Relaxed surfaces of YMn3O5 (P63/mmc)

Miller indices refer to the conventional cell with roughly a = 3.5 Å, c = 22.2 Å. A slab's termination, or an adsorbate's site, needn't be the most stable one. Unless it was free, the lattice is the bulk crystal's, which may come from another functional.

A (10-10) slab (24 Mn, 40 O and 8 Y atoms), relaxed in r2SCAN:
72
Lattice="3.5047 0 0 0 22.0073 0 0 0 26.2728" pbc="T T F"
O 1.752 12.463 7.741
O 1.752 20.599 7.748
Mn 1.752 14.4 7.848
O 1.752 16.552 7.944
Mn 1.752 18.663 7.869
Y 0 11.456 8.633
Y 0 21.609 8.637
O 0 3.706 8.682
O 0 7.422 8.717
Mn 0 5.543 8.859
O 0 14.671 8.926
Mn 0 16.57 8.96
O 0 18.459 8.978
Mn 1.752 2.964 9.406
Mn 1.752 8.121 9.407
O 1.752 0.917 9.458
O 1.752 5.585 9.472
O 1.752 10.165 9.48
O 0 12.175 10.691
O 0 20.939 10.711
Mn 0 14.174 10.922
O 0 16.55 10.953
Mn 0 18.943 10.972
O 1.752 3.636 11.416
Mn 1.752 5.561 11.438
O 1.752 7.495 11.462
Y 1.752 0.098 11.617
Y 1.752 11.02 11.617
O 1.752 14.661 11.864
Mn 1.752 16.564 11.911
O 1.752 18.459 11.916
Mn 0 3.132 12.383
O 0 5.587 12.393
Mn 0 7.996 12.416
O 0 1.123 12.616
O 0 10.003 12.627
O 1.752 12.134 13.646
O 1.752 21.014 13.659
Mn 1.752 14.141 13.857
O 1.752 16.55 13.881
Mn 1.752 19.005 13.891
O 0 3.678 14.358
Mn 0 5.573 14.363
O 0 7.477 14.41
Y 0 0.032 14.658
Y 0 11.117 14.656
O 0 14.642 14.812
Mn 0 16.576 14.835
O 0 18.501 14.858
Mn 1.752 3.195 15.303
O 1.752 5.588 15.322
Mn 1.752 7.963 15.352
O 1.752 1.198 15.563
O 1.752 9.962 15.582
O 0 11.972 16.793
O 0 16.55 16.802
O 0 21.219 16.816
Mn 0 14.016 16.866
Mn 0 19.173 16.868
O 1.752 3.679 17.296
Mn 1.752 5.568 17.315
O 1.752 7.467 17.349
Mn 1.752 16.593 17.415
Y 1.752 0.528 17.637
Y 1.752 10.681 17.64
O 1.752 14.714 17.557
O 1.752 18.43 17.591
O 0 5.586 18.33
Mn 0 3.474 18.405
Mn 0 7.738 18.426
O 0 1.539 18.526
O 0 9.675 18.532

A (0001) slab (24 Mn, 40 O and 8 Y atoms, net moment 0.1 μB), relaxed in r2SCAN with the first 40 atoms held:
72
Lattice="5.9847 0 0 0 7.0093 0 0 0 35.4154" pbc="T T F"
O 3.916 0 12.315
O 0.924 1.752 12.315
O 3.916 3.505 12.315
O 0.924 5.257 12.315
Mn 3.903 0 14.323
Mn 0.91 1.752 14.323
Mn 3.903 3.505 14.323
Mn 0.91 5.257 14.323
O 5.906 0 14.831
O 2.913 1.752 14.831
O 5.906 3.505 14.831
O 2.913 5.257 14.831
O 3.875 0 16.722
Mn 5.871 0 16.74
O 0.882 1.752 16.722
Mn 2.879 1.752 16.74
O 3.875 3.505 16.722
Mn 5.871 3.505 16.74
O 0.882 5.257 16.722
Mn 2.879 5.257 16.74
O 5.851 0 18.641
O 2.859 1.752 18.641
O 5.851 3.505 18.641
O 2.859 5.257 18.641
Mn 3.858 0 19.156
Mn 0.866 1.752 19.156
Mn 3.858 3.505 19.156
Mn 0.866 5.257 19.156
O 3.848 0 21.168
O 0.856 1.752 21.168
O 3.848 3.505 21.168
O 0.856 5.257 21.168
Y 5.85 0 22.244
Y 2.857 1.752 22.244
Y 5.85 3.505 22.244
Y 2.857 5.257 22.244
O 1.866 0 23.319
O 4.858 1.752 23.319
O 1.866 3.505 23.319
O 4.858 5.257 23.319
O 5.894 0 7.972
O 2.902 1.753 7.972
O 5.895 3.505 7.971
O 2.902 5.257 7.972
Mn 1.952 0 8.191
Mn 4.945 1.752 8.191
Mn 1.952 3.505 8.192
Mn 4.945 5.257 8.191
O 1.935 0 10.193
O 4.927 1.752 10.192
O 1.935 3.505 10.192
O 4.927 5.257 10.192
Y 5.917 0 11.201
Y 2.924 1.752 11.201
Y 5.917 3.505 11.202
Y 2.924 5.257 11.201
Mn 1.848 0 25.226
Mn 4.851 1.766 25.248
Mn 4.851 5.243 25.248
O 5.877 0 25.332
Mn 1.877 3.505 25.266
O 2.856 1.704 25.364
O 5.833 3.505 25.401
O 2.856 5.305 25.364
O 1.819 0 27.279
Mn 5.806 0 27.44
O 4.809 1.743 27.407
O 4.809 5.266 27.407
Mn 2.812 1.773 27.467
Mn 5.813 3.505 27.502
Mn 2.812 5.237 27.467
O 1.815 3.505 27.556

A (0001) slab (12 Mn, 20 O and 4 Y atoms), relaxed in r2SCAN with the first 20 atoms held:
36
Lattice="3.5047 0 0 0 5.9847 0 0 0 35.4061" pbc="T T F"
O 0 1.933 12.075
O 1.752 4.926 12.075
Y 1.752 2.925 13.149
Y 0 5.917 13.149
O 1.752 0.924 14.224
O 0 3.916 14.224
Mn 1.752 0.91 16.232
Mn 0 3.903 16.232
O 1.752 2.913 16.74
O 0 5.906 16.74
O 1.752 0.882 18.631
Mn 1.752 2.879 18.649
O 0 3.875 18.631
Mn 0 5.871 18.649
O 1.752 2.859 20.55
O 0 5.851 20.55
Mn 1.752 0.866 21.065
Mn 0 3.858 21.065
O 1.752 0.856 23.077
O 0 3.848 23.077
Mn 1.752 2.969 7.901
Mn 0 5.961 7.901
O 0 1.972 7.993
O 1.752 4.965 7.993
O 1.752 2.922 10.016
O 0 5.915 10.016
Mn 0 1.892 10.149
Mn 1.752 4.885 10.149
Y 1.752 2.858 24.186
Y 0 5.85 24.186
O 0 1.868 25.2
O 1.752 4.86 25.2
Mn 0 1.886 27.194
Mn 1.752 4.878 27.194
O 1.752 2.831 27.418
O 0 5.824 27.418

A (21-30) slab (60 Mn, 100 O and 20 Y atoms), relaxed in r2SCAN:
180
Lattice="9.2167 0 0 -0.0877 22.0072 0 0 0 26.3228" pbc="T T F"
O 9.05 12.264 7.683
Mn 9.065 14.219 7.739
O 9.069 16.398 7.717
O 8.87 20.758 7.693
Mn 8.857 18.807 7.785
O 7.189 7.179 8.058
Y 7.211 0.03 8.167
O 7.334 3.466 8.152
Y 7.157 11.265 8.171
O 7.026 18.213 8.217
O 5.266 5.152 8.327
Mn 7.136 5.319 8.303
O 7.135 14.577 8.281
Mn 5.378 3.041 8.441
O 5.365 10.038 8.388
O 5.334 1.083 8.464
Mn 5.567 8.125 8.467
Mn 7.313 16.419 8.452
O 3.061 20.575 8.946
O 3.098 12.348 8.977
Mn 3.127 14.289 9.044
Mn 3.064 18.637 9.001
O 3.054 16.478 9.066
Y 1.175 11.352 9.194
Y 1.11 21.499 9.22
O 1.331 3.676 9.276
O 1.234 7.351 9.253
Mn 1.054 16.475 9.281
O 0.999 18.384 9.257
Mn 8.535 7.954 9.377
O 8.433 10.039 9.409
O 1.087 14.582 9.351
O 8.561 0.916 9.547
Mn 8.705 2.971 9.541
Mn 1.249 5.51 9.499
O 8.579 5.458 9.549
O 6.423 20.887 9.85
O 4.556 7.372 10.021
O 6.461 12.096 9.999
Mn 6.364 18.87 10.024
Mn 4.548 5.423 10.094
Mn 6.406 14.095 10.133
O 6.356 16.413 10.117
Y 4.411 11.039 10.188
Y 4.364 21.91 10.157
O 4.515 3.522 10.309
Mn 4.413 16.469 10.537
O 4.432 18.354 10.516
O 2.447 0.871 10.563
Mn 2.583 2.885 10.595
Mn 2.602 7.975 10.561
O 2.438 9.992 10.564
O 4.446 14.575 10.558
O 2.72 5.577 10.695
O 0.445 12.074 11.116
O 0.406 20.778 11.145
O 0.426 16.49 11.226
O 7.765 7.426 11.299
Mn 0.451 14.086 11.265
Mn 0.399 18.771 11.255
O 7.772 3.58 11.375
Mn 7.75 5.492 11.351
Y 7.709 10.881 11.47
Y 7.665 21.93 11.483
O 7.717 14.575 11.649
Mn 7.672 16.472 11.636
O 7.607 18.371 11.593
Mn 5.834 2.977 11.734
O 5.841 5.554 11.724
Mn 5.752 7.879 11.659
O 5.785 0.966 11.796
O 5.713 9.891 11.789
O 3.768 12.017 12.225
O 3.729 20.885 12.224
O 1.853 3.564 12.443
Mn 1.838 5.476 12.446
O 1.817 7.401 12.438
Mn 3.727 14.009 12.399
O 3.689 16.445 12.384
Mn 3.718 18.889 12.385
Y 1.807 10.959 12.603
Y 1.766 21.942 12.605
O 1.74 18.35 12.743
Mn 9.105 3.035 12.82
O 9.116 5.486 12.843
Mn 9.072 7.888 12.822
O 1.765 14.537 12.759
Mn 1.753 16.449 12.766
O 9.073 1.017 12.943
O 9.035 9.901 12.987
O 7.034 12.006 13.34
O 6.996 20.889 13.384
Mn 6.997 14.019 13.505
O 6.953 16.422 13.483
Mn 6.964 18.872 13.507
O 5.112 3.557 13.582
Mn 5.099 5.458 13.56
O 5.087 7.371 13.568
Y 5.045 10.948 13.725
Y 4.998 21.972 13.723
Mn 3.134 3.018 13.941
O 3.164 5.463 13.942
Mn 3.125 7.898 13.927
O 5.035 14.507 13.888
Mn 5.014 16.431 13.881
O 5 18.343 13.883
O 3.123 1.021 14.103
O 3.085 9.89 14.102
O 1.139 12.016 14.538
O 1.067 20.941 14.53
O 1.011 16.354 14.601
Mn 1.018 18.929 14.592
O 8.462 3.537 14.733
Mn 8.396 5.435 14.69
O 8.351 7.333 14.677
Mn 1.1 14.028 14.667
Y 8.316 21.984 14.845
Y 8.359 11.026 14.857
O 8.304 14.481 15.028
Mn 8.319 16.415 14.977
O 8.296 18.327 14.953
Mn 6.452 3.136 15.071
O 6.425 5.417 15.1
Mn 6.4 7.821 15.063
O 6.446 1.129 15.181
O 6.407 9.834 15.211
O 4.132 16.331 15.631
Mn 4.27 19.022 15.732
O 2.421 3.554 15.809
Mn 2.439 5.438 15.789
O 2.407 7.332 15.769
O 4.414 11.916 15.763
Mn 4.25 13.932 15.765
O 4.406 21.036 15.764
O 2.337 18.386 16.018
Y 2.441 10.868 16.14
O 0.496 5.494 16.209
Mn 0.446 7.811 16.193
Mn 2.304 16.484 16.233
Y 2.4 22.004 16.17
Mn 0.489 3.037 16.301
O 0.391 9.811 16.328
O 2.296 14.536 16.304
O 0.429 1.021 16.475
Mn 5.603 16.397 16.827
O 7.49 16.448 16.778
Mn 7.364 18.937 16.787
O 7.508 20.993 16.782
O 7.636 11.868 16.919
Mn 7.533 13.952 16.949
Mn 5.796 5.431 17.046
O 5.765 7.324 16.976
O 5.522 18.231 17.05
Y 5.742 0.41 17.107
O 5.851 3.522 17.068
Y 5.677 10.555 17.134
O 5.618 14.556 17.073
Mn 3.787 3.27 17.326
O 3.797 5.429 17.261
Mn 3.724 7.618 17.284
O 3.754 9.559 17.35
O 3.79 1.331 17.381
Mn 8.757 5.487 17.874
O 1.487 11.869 17.939
Mn 1.286 13.782 17.859
Mn 1.473 18.866 17.885
O 1.517 20.824 17.863
O 8.934 7.329 18.046
Mn 8.933 16.587 18.024
O 1.586 16.755 17.999
O 9.044 3.692 18.109
Y 8.912 10.641 18.157
O 8.735 18.439 18.175
Y 8.858 21.881 18.16
O 8.881 14.727 18.268
Mn 7.211 3.103 18.543
O 7.198 1.152 18.633
O 7.001 5.506 18.609
Mn 7.004 7.687 18.587
O 7.019 9.642 18.643

A (10-11) slab (48 Mn, 80 O and 16 Y atoms), relaxed in r2SCAN:
144
Lattice="6.9354 0 0 1.6544 22.2232 0 0 0 27.2793" pbc="T T F"
Y 3.333 21.921 7.86
O 1.744 3.142 8.196
O 5.198 3.23 8.172
O 3.372 12.014 8.446
O 6.83 12.05 8.5
Mn 1.752 4.979 8.593
Mn 5.217 5.037 8.604
O 1.724 6.84 8.654
O 5.196 6.894 8.689
Mn 3.409 13.919 8.77
O 0.109 0.431 8.883
O 3.243 0.423 8.897
Mn 3.529 2.43 8.912
Mn 6.894 2.453 8.903
Mn 6.855 13.955 8.867
O 3.373 16.058 9.071
Y 1.63 10.894 9.227
Y 5.099 10.88 9.226
O 6.826 16.062 9.229
O 3.315 20.222 9.186
O 3.479 4.906 9.303
O 6.949 4.889 9.3
Mn 3.323 18.221 9.336
Mn 3.434 7.464 9.518
Mn 6.937 7.466 9.515
Mn 6.767 18.146 9.457
O 6.77 20.036 9.637
O 3.358 9.493 9.875
O 6.838 9.493 9.867
O 1.679 14.062 9.916
O 5.071 14.055 9.948
Mn 1.683 15.932 10.158
Mn 5.009 15.922 10.203
O 1.659 17.795 10.408
O 4.966 17.79 10.442
Y 8.44 21.158 10.548
Y 5.095 21.145 10.564
O 3.376 2.763 11.036
O 6.862 2.759 11.039
Mn 3.369 4.654 11.268
Mn 6.856 4.65 11.269
O 1.615 11.31 11.369
O 5.079 11.305 11.368
O 3.355 6.581 11.474
O 6.832 6.578 11.469
O 3.296 22.125 11.66
O 6.766 22.179 11.658
Mn 1.639 1.92 11.759
Mn 5.104 1.977 11.772
Mn 1.658 13.27 11.834
Mn 5.117 13.26 11.864
Y 3.336 10.01 12.121
Y 6.805 10.013 12.119
O 1.616 15.68 12.137
O 1.656 4.6 12.212
O 5.121 4.586 12.194
O 5.084 15.677 12.163
Mn 1.62 6.9 12.538
Mn 5.092 6.902 12.519
Mn 1.596 18.004 12.497
Mn 5.064 18 12.524
O 1.55 19.991 12.545
O 5.015 19.987 12.556
O 6.854 13.636 12.834
O 3.371 13.635 12.851
O 1.595 8.862 12.995
O 5.066 8.862 12.992
Mn 3.338 15.52 13.162
Mn 6.832 15.524 13.153
O 3.307 17.394 13.452
O 6.789 17.399 13.456
Y 3.274 20.971 13.619
Y 6.747 20.95 13.661
O 1.577 2.298 13.824
O 5.059 2.304 13.828
Mn 1.534 4.174 14.128
Mn 5.028 4.177 14.118
O 3.3 10.835 14.288
O 6.771 10.835 14.284
O 1.512 6.062 14.446
O 4.995 6.063 14.428
Mn 6.746 12.797 14.742
O 5.005 21.934 14.724
O 8.47 21.93 14.735
Mn 3.302 1.698 14.756
Mn 6.77 1.693 14.783
Mn 3.274 12.796 14.761
O 3.282 4.02 15.117
O 6.75 4.017 15.144
O 3.245 15.112 15.085
O 6.71 15.098 15.068
Y 1.561 9.685 15.161
Y 5.03 9.688 15.159
Mn 3.25 6.438 15.416
Mn 6.708 6.428 15.446
Mn 3.262 17.721 15.508
Mn 6.727 17.777 15.521
O 3.255 19.742 15.622
O 6.725 19.796 15.62
O 1.534 13.12 15.811
O 5.011 13.117 15.806
O 3.287 8.392 15.912
O 6.751 8.387 15.911
Mn 1.51 15.047 16.011
Mn 4.997 15.044 16.012
O 1.505 16.938 16.241
O 4.99 16.935 16.244
Y 1.581 20.762 16.732
Y 4.926 20.775 16.716
O 3.4 1.908 16.838
O 6.707 1.902 16.872
Mn 3.357 3.776 17.076
Mn 6.683 3.766 17.123
O 3.296 5.642 17.332
O 6.687 5.635 17.364
O 1.528 10.204 17.412
O 5.009 10.205 17.405
O 3.25 21.885 17.643
Mn 1.599 1.551 17.823
Mn 1.429 12.232 17.765
Mn 4.933 12.233 17.762
Mn 5.043 1.476 17.944
O 1.417 14.808 17.98
O 4.887 14.791 17.977
O 1.54 3.635 18.051
Y 3.268 8.818 18.054
Y 6.737 8.803 18.053
O 6.706 21.698 18.094
O 4.993 3.64 18.209
Mn 1.512 5.743 18.413
Mn 1.472 17.244 18.377
Mn 4.837 17.268 18.368
O 5.123 19.275 18.383
O 8.258 19.267 18.397
Mn 4.957 5.779 18.51
O 3.17 12.804 18.591
O 6.642 12.858 18.626
Mn 3.15 14.661 18.676
Mn 6.614 14.719 18.687
O 1.536 7.648 18.78
O 4.994 7.684 18.834
O 3.168 16.468 19.109
O 6.622 16.556 19.084
Y 6.688 19.999 19.42

A (10-11) slab (48 Mn, 80 O and 16 Y atoms), relaxed in r2SCAN with the first 56 atoms held:
144
Lattice="6.9354 0 0 1.6544 22.2232 0 0 0 27.9298" pbc="T T F"
Y 4.973 20.54 11.796
Y 8.441 20.54 11.796
O 3.318 1.885 12.296
O 6.785 1.885 12.296
O 1.534 10.422 12.442
O 5.002 10.422 12.442
Mn 3.301 3.769 12.551
Mn 6.768 3.769 12.551
Mn 1.522 12.412 12.714
Mn 4.99 12.412 12.714
O 3.271 5.661 12.8
O 6.738 5.661 12.8
O 3.233 21.464 12.947
O 6.7 21.464 12.947
O 1.498 14.79 13.034
O 4.966 14.79 13.034
Mn 1.57 1.235 13.222
Mn 5.038 1.235 13.222
Y 3.261 9.218 13.293
Y 6.728 9.218 13.293
Mn 1.484 17.201 13.364
Mn 4.952 17.201 13.364
O 1.555 3.646 13.553
O 5.023 3.646 13.553
O 1.476 19.195 13.64
O 4.943 19.195 13.64
O 3.251 12.774 13.787
O 6.718 12.774 13.787
Mn 1.531 6.023 13.872
Mn 4.999 6.023 13.872
Mn 3.221 14.667 14.035
Mn 6.689 14.667 14.035
O 1.52 8.013 14.145
O 4.987 8.013 14.145
O 3.204 16.551 14.29
O 6.672 16.551 14.29
Y 3.202 20.119 14.791
Y 6.67 20.119 14.791
O 1.546 1.464 15.291
O 5.014 1.464 15.291
O 3.231 10.002 15.436
O 6.698 10.002 15.436
Mn 1.53 3.348 15.546
Mn 4.997 3.348 15.546
Mn 3.219 11.991 15.709
Mn 6.687 11.991 15.709
O 1.5 5.241 15.794
O 4.967 5.241 15.794
O 4.929 21.043 15.942
O 8.397 21.043 15.942
O 3.195 14.369 16.029
O 6.663 14.369 16.029
Mn 3.267 0.814 16.217
Mn 6.734 0.814 16.217
Y 1.49 8.797 16.288
Y 4.957 8.797 16.288
O 1.747 18.863 8.686
O 5.214 18.863 8.686
Y 3.447 20.18 8.911
Y 6.915 20.18 8.911
O 1.66 2.264 9.565
O 5.128 2.264 9.565
O 3.207 11.039 9.566
O 6.675 11.039 9.566
O 1.626 21.577 9.748
O 5.093 21.577 9.748
Mn 3.121 12.963 9.8
Mn 6.588 12.963 9.8
Mn 1.666 4.086 9.923
Mn 5.134 4.086 9.923
O 1.634 5.961 9.959
O 5.102 5.961 9.959
Mn 3.401 1.393 10.113
Mn 6.868 1.393 10.113
O 3.056 15.01 10.074
O 6.524 15.01 10.074
Mn 2.767 17.563 10.182
Mn 6.235 17.563 10.182
Y 1.49 9.888 10.324
Y 4.957 9.888 10.324
O 3.395 4.06 10.615
O 6.863 4.06 10.615
Mn 3.359 6.52 10.807
Mn 6.827 6.52 10.807
O 1.363 13.118 10.823
O 4.83 13.118 10.823
O 3.27 19.443 10.924
O 6.738 19.443 10.924
Mn 1.284 15.063 10.987
Mn 4.751 15.063 10.987
O 3.244 8.55 11.064
O 6.712 8.55 11.064
O 4.621 16.899 11.242
O 8.089 16.899 11.242
Mn 3.185 16.875 16.359
Mn 6.653 16.875 16.359
O 3.249 3.222 16.522
O 6.717 3.222 16.522
Mn 3.222 5.565 16.801
Mn 6.69 5.565 16.801
O 1.478 12.318 16.792
O 4.946 12.318 16.792
O 3.191 18.859 16.784
O 6.658 18.859 16.784
Mn 1.45 14.244 16.947
Mn 4.918 14.244 16.947
O 3.218 7.555 17.111
O 6.686 7.555 17.111
O 1.436 16.175 17.268
O 4.904 16.175 17.268
Y 4.922 19.971 17.836
Y 8.39 19.971 17.836
O 3.253 1.064 18.26
O 6.72 1.065 18.26
Mn 3.216 2.937 18.522
Mn 6.684 2.937 18.522
O 1.466 9.408 18.527
O 4.933 9.408 18.527
O 3.189 4.816 18.736
O 6.657 4.816 18.736
Mn 1.386 11.419 18.717
Mn 4.853 11.419 18.717
O 3.186 20.867 18.882
O 6.654 20.867 18.882
O 1.347 13.99 18.997
O 4.815 13.99 18.997
Mn 1.519 0.568 19.199
Mn 4.987 0.568 19.199
Y 3.199 8.048 19.239
Y 6.667 8.048 19.239
Mn 1.344 16.136 19.32
Mn 4.812 16.136 19.32
O 1.474 2.812 19.486
O 4.942 2.812 19.486
O 3.108 11.986 19.618
O 6.575 11.986 19.618
Mn 3.085 13.81 19.72
Mn 6.552 13.81 19.72
Mn 1.436 4.998 19.804
Mn 4.904 4.998 19.804
O 1.463 6.933 20.03
O 4.93 6.933 20.03
O 3.082 15.699 20.088
O 6.55 15.699 20.088

A (1 0 -1 14) slab (48 Mn, 80 O and 16 Y atoms), relaxed in r2SCAN with the first 50 atoms held:
144
Lattice="3.5047 0 0 0 47.4411 0 0 0 26.4204" pbc="T T F"
O 1.752 23.046 11.383
O 0 3.764 11.527
Mn 1.752 4.876 11.536
O 1.752 27.487 11.543
O 0 33.085 11.621
Mn 0 42.083 11.633
Mn 1.752 0.197 11.814
Mn 0 23.937 11.83
Mn 1.752 29.492 12.011
O 1.752 38.49 12.023
Mn 0 19.258 12.108
O 1.752 20.37 12.117
O 0 44.088 12.101
O 0 1.087 12.261
O 1.752 11.121 12.54
Y 1.752 13.392 12.516
O 1.752 15.663 12.492
Y 0 37.113 12.516
O 0 25.697 12.771
O 1.752 6.415 12.915
Mn 0 7.527 12.924
O 0 30.138 12.931
O 1.752 35.736 13.009
Mn 1.752 44.734 13.021
Mn 0 2.848 13.202
Mn 1.752 26.588 13.218
Mn 0 32.143 13.399
O 0 41.141 13.411
Mn 1.752 21.909 13.496
O 0 23.021 13.505
O 1.752 46.739 13.489
O 1.752 3.738 13.649
O 0 13.772 13.928
Y 0 16.043 13.904
O 0 18.314 13.881
Y 1.752 39.764 13.904
O 1.752 28.348 14.159
O 0 9.066 14.303
Mn 1.752 10.178 14.313
O 1.752 32.789 14.319
O 0 38.387 14.397
Mn 0 47.385 14.409
Mn 1.752 5.499 14.59
Mn 0 29.239 14.606
Mn 1.752 34.794 14.788
O 1.752 43.792 14.799
O 0 1.948 14.877
Mn 0 24.56 14.884
O 1.752 25.672 14.893
O 0 6.389 15.037
O 1.752 41.134 7.655
O 1.752 23.192 7.825
Mn 0 22.428 7.904
Mn 0 40.493 7.936
O 0 30.187 8.016
O 0 12.566 8.137
O 0 7.421 8.317
Mn 1.752 11.921 8.405
Y 1.752 29.07 8.605
Y 0 5.263 8.65
O 1.752 36.974 8.67
O 0 3.155 8.756
O 0 46.163 8.859
Mn 1.752 46.953 8.942
O 1.752 18.847 8.992
Mn 0 37.074 9.127
Mn 1.752 42.576 9.071
O 0 27.633 9.238
O 0 39.063 9.248
O 0 21.006 9.296
O 1.752 33.111 9.297
Mn 0 14.142 9.443
Mn 0 19.044 9.418
Mn 1.752 24.306 9.421
O 0 43.397 9.443
Y 1.752 8.115 9.52
O 1.752 14.946 9.506
Y 0 31.845 9.554
O 1.752 10.38 9.657
O 1.752 5.746 9.76
O 1.752 1.205 10.138
O 0 24.945 10.128
Mn 0 2.183 10.253
Mn 1.752 21.294 10.321
O 1.752 30.39 10.295
Mn 1.752 39.462 10.282
Mn 0 45.013 10.402
O 0 35.894 10.598
Mn 1.752 16.559 10.661
O 0 17.715 10.781
Mn 0 26.804 10.815
O 1.752 41.417 10.804
O 1.752 45.921 10.922
Y 1.752 34.404 11.017
O 0 8.417 11.067
O 0 12.95 11.114
Y 0 10.687 11.161
O 1.752 16.486 15.307
Y 1.752 18.749 15.259
O 1.752 21.018 15.354
Y 0 42.473 15.403
O 0 30.955 15.498
Mn 1.752 2.632 15.604
O 1.752 11.721 15.639
O 0 35.459 15.616
Mn 0 12.876 15.758
O 1.752 40.982 15.822
Mn 1.752 31.864 16.019
Mn 0 8.141 16.099
Mn 0 37.415 16.138
O 0 46.486 16.125
Mn 1.752 27.252 16.168
O 1.752 4.49 16.292
O 0 28.231 16.282
O 0 23.69 16.66
O 0 19.056 16.763
O 0 14.488 16.911
Y 0 21.32 16.901
Y 1.752 45.031 16.867
Mn 0 5.128 16.999
Mn 1.752 10.392 17.002
Mn 1.752 15.294 16.977
O 1.752 33.481 16.977
O 1.752 8.43 17.124
O 0 43.765 17.124
O 1.752 1.802 17.181
O 1.752 37.814 17.173
Mn 0 34.301 17.349
Mn 1.752 39.802 17.293
O 0 10.589 17.427
Mn 0 29.924 17.478
O 1.752 30.714 17.561
O 1.752 26.281 17.664
Y 0 0.366 17.815
Y 1.752 24.173 17.77
O 0 39.903 17.751
Mn 0 17.512 18.012
O 1.752 22.014 18.104
O 1.752 16.866 18.284
O 1.752 46.69 18.405
Mn 1.752 7.007 18.516
Mn 1.752 36.385 18.485
O 0 6.243 18.595
O 0 35.743 18.765

A (1 0 -1 16) slab (60 Mn, 100 O and 20 Y atoms), relaxed in r2SCAN with the first 64 atoms held:
180
Lattice="3.5047 0 0 0 52.816 0 0 0 27.6509" pbc="T T F"
O 0 26.697 11.563
O 1.752 16.662 11.812
Mn 1.752 1.181 11.948
Mn 0 33.166 11.852
Y 1.752 14.395 11.955
Mn 1.752 27.61 11.963
Y 1.752 40.803 11.955
O 1.752 12.129 12.098
Mn 0 48.44 12.059
O 0 2.094 12.347
O 0 24.063 12.437
O 0 50.467 12.421
Mn 1.752 22.952 12.486
O 0 39.454 12.52
O 1.752 44.873 12.637
O 1.752 7.448 12.721
Mn 0 8.559 12.671
O 1.752 33.86 12.736
O 1.752 29.417 12.81
O 0 19.382 13.059
Mn 1.752 35.887 13.099
Mn 0 3.901 13.195
Y 0 17.116 13.202
Mn 0 30.33 13.209
Y 0 43.523 13.202
O 0 14.849 13.345
Mn 1.752 51.16 13.306
O 1.752 4.814 13.594
O 1.752 0.371 13.668
Mn 0 25.672 13.733
O 1.752 26.783 13.683
O 1.752 42.174 13.767
Mn 1.752 11.279 13.918
O 0 47.593 13.884
O 0 10.168 13.967
O 0 36.58 13.983
O 0 32.137 14.057
O 1.752 22.102 14.306
Mn 0 38.607 14.345
Mn 1.752 6.621 14.442
Y 1.752 19.836 14.449
Y 1.752 46.244 14.449
Mn 1.752 33.05 14.456
Mn 0 1.065 14.552
O 1.752 17.569 14.592
O 0 7.534 14.841
O 0 3.091 14.914
O 0 29.503 14.93
Mn 1.752 28.392 14.98
O 0 44.894 15.014
O 1.752 50.313 15.131
O 1.752 12.889 15.214
Mn 0 14 15.165
O 1.752 39.3 15.23
O 1.752 34.857 15.304
O 0 24.823 15.553
Mn 1.752 41.327 15.592
Mn 0 9.342 15.688
Y 0 22.556 15.696
Mn 0 35.77 15.703
Y 0 48.964 15.696
Mn 1.752 3.785 15.799
O 0 20.289 15.839
O 1.752 10.254 16.088
O 1.752 33.652 7.828
O 1.752 49.728 7.781
Mn 0 50.52 7.839
O 1.752 22.724 7.967
O 0 8.073 8.147
Mn 1.752 24.592 8.342
Mn 0 19.355 8.441
Mn 0 46.246 8.396
O 1.752 46.967 8.353
O 1.752 18.571 8.468
Y 0 32.541 8.485
O 1.752 42.693 8.612
O 0 3.843 8.731
Y 0 6.02 8.725
Mn 1.752 40.868 8.783
O 0 52.296 8.811
O 0 25.648 8.894
O 0 36.653 8.95
Mn 1.752 0.421 9.077
Mn 0 15.147 9.065
O 1.752 15.869 9.097
O 1.752 31.145 9.133
Y 1.752 8.943 9.272
Y 1.752 35.366 9.258
Mn 1.752 48.639 9.348
O 1.752 11.101 9.369
O 0 21.063 9.537
Mn 0 43.029 9.51
Mn 1.752 21.999 9.582
Mn 0 27.541 9.563
O 1.752 6.552 9.782
O 0 49.509 9.828
O 1.752 39.488 10.042
O 0 44.991 9.959
Mn 1.752 17.53 10.064
O 1.752 28.407 10.135
O 0 33.988 10.083
O 1.752 2.085 10.209
Mn 0 3.051 10.292
O 1.752 23.922 10.386
O 0 18.403 10.516
Y 0 11.583 10.615
O 0 13.913 10.578
Y 0 37.985 10.625
Mn 0 24.84 10.728
Mn 1.752 30.34 10.736
Mn 0 51.299 10.675
O 0 9.28 10.833
Mn 1.752 45.696 10.82
O 1.752 52.269 11.029
O 1.752 47.742 11.073
Mn 0 20.174 11.307
O 1.752 36.745 11.288
O 0 4.687 11.413
O 0 31.094 11.439
O 0 42.171 11.377
O 1.752 21.177 11.466
Mn 1.752 5.803 11.604
Mn 0 31.148 16.047
O 1.752 5.857 16.212
O 0 15.774 16.185
O 1.752 32.264 16.237
Mn 1.752 16.777 16.344
O 1.752 47.596 16.274
O 0 0.206 16.363
O 0 37.498 16.622
O 0 42.026 16.577
O 1.752 27.671 16.818
Mn 0 44.071 16.831
Mn 0 6.611 16.915
Mn 1.752 12.111 16.922
Y 1.752 25.368 17.036
Mn 1.752 38.469 16.976
Y 1.752 51.782 17.026
O 1.752 18.548 17.135
O 1.752 23.038 17.073
O 0 13.029 17.264
Mn 1.752 33.899 17.36
O 0 34.866 17.441
O 0 8.544 17.516
O 1.752 2.963 17.568
Mn 0 19.422 17.587
O 0 50.28 17.608
O 1.752 44.776 17.692
O 1.752 40.258 17.823
O 0 30.399 17.87
Mn 1.752 9.41 18.087
Mn 0 14.953 18.069
O 1.752 15.888 18.114
Mn 1.752 46.738 18.141
O 0 25.85 18.282
Mn 0 41.129 18.303
Y 0 1.586 18.393
Y 0 28.008 18.379
O 0 5.806 18.518
O 0 21.082 18.554
Mn 1.752 21.804 18.585
Mn 0 36.53 18.574
O 1.752 0.299 18.701
O 1.752 11.303 18.757
O 1.752 37.471 18.84
Y 1.752 30.931 18.927
O 1.752 33.108 18.921
Mn 0 48.9 18.868
O 0 47.074 19.039
Y 1.752 4.41 19.166
Mn 1.752 17.596 19.21
O 0 18.38 19.183
Mn 0 12.36 19.309
O 0 42.8 19.298
Mn 1.752 43.522 19.255
O 1.752 28.878 19.504
O 0 14.228 19.683
O 0 3.3 19.823
Mn 1.752 39.247 19.812
O 0 40.039 19.87
